Relaxed crystal structures

K2MnCl2F4 (I4/mmm), relaxed in r2SCAN+U+rVV10:
{"group": "I4/mmm", "cell": {"a": 6.57, "c": 8.55}, "sites": [["K", "4d", 0, 0.5, 0.25], ["Mn", "2a", 0, 0, 0], ["Cl", "4e", 0, 0, 0.27], ["F", "8i", 0.2746, 0, 0]]}

Rb2MnF4 (I4/mmm), relaxed in r2SCAN+U+rVV10:
{"group": "I4/mmm", "cell": {"a": 4.207, "c": 13.762}, "sites": [["Rb", "4e", 0, 0, 0.3532], ["Mn", "2a", 0, 0, 0], ["F", "4c", 0, 0.5, 0], ["F", "4e", 0, 0, 0.1535]]}

Rb2MgF4 (I4/mmm), no spin, relaxed in r2SCAN+U+rVV10:
{"group": "I4/mmm", "cell": {"a": 4.027, "c": 13.688}, "sites": [["Rb", "4e", 0, 0, 0.3507], ["Mg", "2a", 0, 0, 0], ["F", "4c", 0, 0.5, 0], ["F", "4e", 0, 0, 0.1454]]}

Tl2Mn3F8 (C2/m), relaxed in r2SCAN+U+rVV10:
{"group": "C2/m", "cell": {"a": 12.913, "b": 6.554, "c": 5.616, "beta": 109.26}, "sites": [["Tl", "4i", 0.283, 0, 0.8328], ["Mn", "2a", 0, 0, 0], ["Mn", "4h", 0, 0.2577, 0.5], ["F", "4i", 0.0867, 0, 0.4007], ["F", "4i", 0.3996, 0, 0.5323], ["F", "8j", 0.0894, 0.2231, 0.8841]]}

K3Mn2F7 (I4/mmm), relaxed in r2SCAN+U+rVV10:
{"group": "I4/mmm", "cell": {"a": 4.167, "c": 21.396}, "sites": [["K", "2a", 0, 0, 0], ["K", "4e", 0, 0, 0.1847], ["Mn", "4e", 0, 0, 0.4015], ["F", "2b", 0, 0, 0.5], ["F", "4e", 0, 0, 0.304], ["F", "8g", 0, 0.5, 0.0961]]}

SrMn2F6 (P-31m), relaxed in r2SCAN+U+rVV10:
{"group": "P-31m", "cell": {"a": 5.543, "c": 5.091}, "sites": [["Sr", "1a", 0, 0, 0], ["Mn", "2d", "1/3", "2/3", 0.5], ["F", "6k", 0.3562, 0, 0.2781]]}

SrMn2F6 (Pnma), relaxed in r2SCAN+U+rVV10:
{"group": "Pnma", "cell": {"a": 11.645, "b": 7.875, "c": 5.564}, "sites": [["Sr", "4c", 0.0444, 0.25, 0.5403], ["Mn", "8d", 0.1433, 0.9948, 0.0491], ["F", "8d", 0.9755, 0.0388, 0.2406], ["F", "8d", 0.202, 0.066, 0.3924], ["F", "4c", 0.1414, 0.25, 0.9353], ["F", "4c", 0.8833, 0.25, 0.8218]]}

SrMn2F6 (P-31m), relaxed in r2SCANh:
{"group": "P-31m", "cell": {"a": 5.532, "c": 5.142}, "sites": [["Sr", "1a", 0, 0, 0], ["Mn", "2d", "1/3", "2/3", 0.5], ["F", "6k", 0.3559, 0, 0.2808]]}

Ca2MnF6 (P42/mnm), relaxed in r2SCAN+U+rVV10:
{"group": "P4_2/mnm", "cell": {"a": 5.05, "c": 10.403}, "sites": [["Ca", "4e", 0, 0, 0.3339], ["Mn", "2a", 0, 0, 0], ["F", "4f", 0.2961, 0.2961, 0], ["F", "8j", 0.3113, 0.3113, 0.3404]]}

Ca2MnF6 (I4/mmm), relaxed in r2SCAN+U+rVV10:
{"group": "I4/mmm", "cell": {"a": 3.766, "c": 16.02}, "sites": [["Mn", "2a", 0, 0, 0], ["Ca", "4e", 0, 0, 0.3354], ["F", "8g", 0, 0.5, 0.0794], ["F", "4d", 0, 0.5, 0.25]]}
